Relaxed structures: P-3m1 La2O3(0001) on Fddd RuGa2(001)

4 cells of La2O3(0001) on 3 of RuGa2(001), with [2-1-10] along [010]; the film is strained by +4.0% and +3.9% in the plane and −5.4% along its normal. The learned potential PET-MAD placed the film on the substrate, for up to three pairs of terminations. DFT then relaxed up to 6 Å on each side of the interface, with the rest of the substrate held and the rest of the film rigid, and the same atoms of each slab alone.

The interface (66 Ga, 24 La, 36 O and 33 Ru atoms), relaxed in r2SCAN+rVV10:
159
Lattice="7.0631 4.0816 0 -7.0696 4.0816 0 0 0 53.76" pbc="T T F"
Ga -1.219 3.422 7.065
Ga 3.492 3.422 7.065
Ga -3.503 4.741 7.067
Ga 1.208 4.741 7.067
Ga 5.919 4.741 7.067
Ga 1.133 7.504 7.065
Ru 1.173 2.041 7.289
Ru -1.186 6.122 7.289
Ru 3.525 6.122 7.289
Ga -4.717 2.746 9.339
Ga -0.007 2.746 9.339
Ga 4.704 2.746 9.339
Ga -4.723 5.417 9.338
Ga -0.012 5.417 9.338
Ga 4.699 5.417 9.338
Ru -2.362 4.079 9.421
Ru 2.349 4.079 9.421
Ru 7.06 4.079 9.421
Ga -0.023 1.357 11.526
Ga -2.335 2.723 11.526
Ga 2.375 2.723 11.526
Ga -2.381 5.439 11.526
Ga 2.329 5.439 11.526
Ga 0.017 6.804 11.526
Ru -4.715 4.082 11.561
Ru -0.004 4.082 11.561
Ru 4.707 4.082 11.561
Ga 1.195 0.69 13.695
Ru -1.179 2.041 13.695
Ru 3.532 2.041 13.695
Ga -3.553 3.391 13.695
Ga 1.157 3.391 13.695
Ga 5.868 3.391 13.695
Ga -1.164 4.772 13.695
Ga 3.547 4.772 13.695
Ru 1.173 6.122 13.695
Ga -1.161 0.691 15.862
Ru -3.535 2.041 15.862
Ru 1.176 2.041 15.862
Ga -1.198 3.391 15.862
Ga 3.513 3.391 15.862
Ga -3.519 4.772 15.862
Ga 1.192 4.772 15.862
Ru -1.183 6.122 15.862
Ga 1.154 7.473 15.862
Ru 0 0 18.029
Ga 2.337 1.35 18.029
Ga -4.695 2.731 18.029
Ga 0.016 2.731 18.029
Ga 4.726 2.731 18.029
Ru -2.359 4.082 18.029
Ru 2.352 4.082 18.029
Ga -0.022 5.432 18.029
Ga 4.689 5.432 18.029
Ga -0.019 1.35 20.197
Ga -2.34 2.731 20.197
Ga 2.371 2.731 20.197
Ru -4.714 4.082 20.197
Ru -0.003 4.082 20.197
Ru 4.708 4.082 20.197
Ga -2.377 5.432 20.197
Ga 2.334 5.432 20.197
Ga 0.012 6.813 20.197
Ga 1.195 0.69 22.364
Ru -1.179 2.041 22.364
Ru 3.532 2.041 22.364
Ga -3.553 3.391 22.364
Ga 1.157 3.391 22.364
Ga 5.868 3.391 22.364
Ga -1.164 4.772 22.364
Ga 3.547 4.772 22.364
Ru 1.173 6.122 22.364
Ga -1.17 0.682 24.537
Ru -3.542 2.047 24.522
Ru 1.157 2.034 24.525
Ga -1.199 3.384 24.538
Ga 3.499 3.395 24.523
Ga -3.521 4.771 24.539
Ga 1.152 4.78 24.519
Ru -1.188 6.124 24.532
Ga 1.144 7.483 24.532
Ru 2.292 4.08 26.637
Ga 2.307 1.335 26.701
Ga -2.375 1.396 26.691
Ga -4.716 2.728 26.695
Ga 0.018 2.74 26.743
Ru -2.339 4.087 26.711
Ru 7.058 4.078 26.719
Ga -0.024 5.432 26.746
Ga -2.362 6.777 26.688
Ru 4.638 4.084 28.73
Ga 2.383 2.78 28.828
Ru -4.677 4.067 28.833
Ga 2.377 5.378 28.827
Ga -0.168 1.315 28.955
Ga -2.456 2.769 28.966
Ru 0.025 4.082 28.996
Ga -2.462 5.4 28.967
Ga -0.185 6.853 28.958
O -6.36 4.078 30.409
O 0.272 4.087 31.103
La 1.643 2.03 31.799
La 5.231 4.083 31.815
La 1.639 6.141 31.802
La -1.87 4.084 31.963
O -3.009 2.019 32.158
O -3.01 6.148 32.158
O -0.345 1.775 33.009
O -0.35 6.393 33.012
O -4.802 4.086 33.168
O 2.328 4.08 33.302
La -3.311 1.995 34.636
La -3.316 6.173 34.635
La -6.698 4.084 34.658
La 0.416 4.083 34.694
O -2.048 4.083 34.93
O 4.964 4.085 35.173
O 1.524 2.074 35.364
O 1.523 6.094 35.362
O -3.213 2.042 37.087
O -6.748 4.083 37.087
O 0.318 4.083 37.087
O -3.216 6.124 37.087
La 1.499 2.043 37.68
La -2.035 4.084 37.68
La 5.031 4.084 37.68
La 1.496 6.125 37.68
O -0.858 2.041 39.077
O -4.393 4.082 39.077
O 2.673 4.082 39.077
O -0.861 6.122 39.077
La -3.209 2.042 40.474
La -6.744 4.083 40.474
La 0.322 4.083 40.474
La -3.213 6.124 40.474
O 1.5 2.042 41.069
O -2.035 4.083 41.069
O 5.032 4.083 41.069
O 1.497 6.124 41.069
O -3.209 2.044 42.831
O -6.744 4.084 42.831
O 0.323 4.084 42.831
O -3.212 6.125 42.831
La 1.5 2.04 43.438
La -2.035 4.081 43.438
La 5.031 4.081 43.438
La 1.496 6.122 43.438
O -0.849 2.049 44.806
O -4.384 4.09 44.806
O 2.683 4.09 44.806
O -0.852 6.13 44.806
La -3.203 2.036 46.248
La -6.738 4.077 46.248
La 0.329 4.077 46.248
La -3.206 6.117 46.248
O 1.508 2.039 46.772
O -2.027 4.08 46.772
O 5.039 4.08 46.772
O 1.504 6.121 46.772

The strained slab of P-3m1 La2O3(0001) alone (24 La and 36 O atoms), relaxed in r2SCAN+rVV10:
60
Lattice="7.0631 4.0816 0 -7.0696 4.0816 0 0 0 30.24" pbc="T T F"
O -6.83 4.092 7.238
O -3.272 2.097 7.982
O 0.184 4.095 7.98
O -3.274 6.089 7.964
La 1.332 1.907 8.153
La 5.115 4.092 8.153
La 1.326 6.283 8.155
La -2.122 4.098 8.443
O -0.729 1.69 9.516
O -4.888 4.098 9.512
O -0.743 6.494 9.511
O 2.595 4.084 9.903
La 3.702 2.17 10.995
La 0.377 4.086 10.993
La 3.701 6.008 10.992
La -6.83 4.09 11.068
O -2.118 4.09 11.163
O 1.437 2.086 11.693
O 4.906 4.091 11.692
O 1.435 6.093 11.687
O -3.295 2.048 13.437
O -6.83 4.089 13.437
O 0.237 4.089 13.437
O -3.298 6.13 13.437
La 1.418 2.049 14.03
La -2.117 4.09 14.03
La 4.949 4.09 14.03
La 1.415 6.131 14.03
O -0.94 2.046 15.428
O -4.474 4.087 15.428
O 2.592 4.087 15.428
O -0.943 6.128 15.428
La -3.291 2.048 16.825
La -6.826 4.089 16.825
La 0.24 4.089 16.825
La -3.294 6.129 16.825
O 1.419 2.048 17.42
O -2.116 4.089 17.42
O 4.95 4.089 17.42
O 1.415 6.13 17.42
O -3.29 2.049 19.182
O -6.825 4.09 19.182
O 0.241 4.09 19.182
O -3.294 6.131 19.182
La 1.418 2.046 19.789
La -2.117 4.087 19.789
La 4.95 4.087 19.789
La 1.415 6.127 19.789
O -0.93 2.054 21.157
O -4.465 4.095 21.157
O 2.601 4.095 21.157
O -0.933 6.136 21.157
La -3.285 2.041 22.599
La -6.819 4.082 22.599
La 0.247 4.082 22.599
La -3.288 6.123 22.599
O 1.426 2.045 23.122
O -2.109 4.085 23.122
O 4.958 4.085 23.122
O 1.423 6.126 23.122
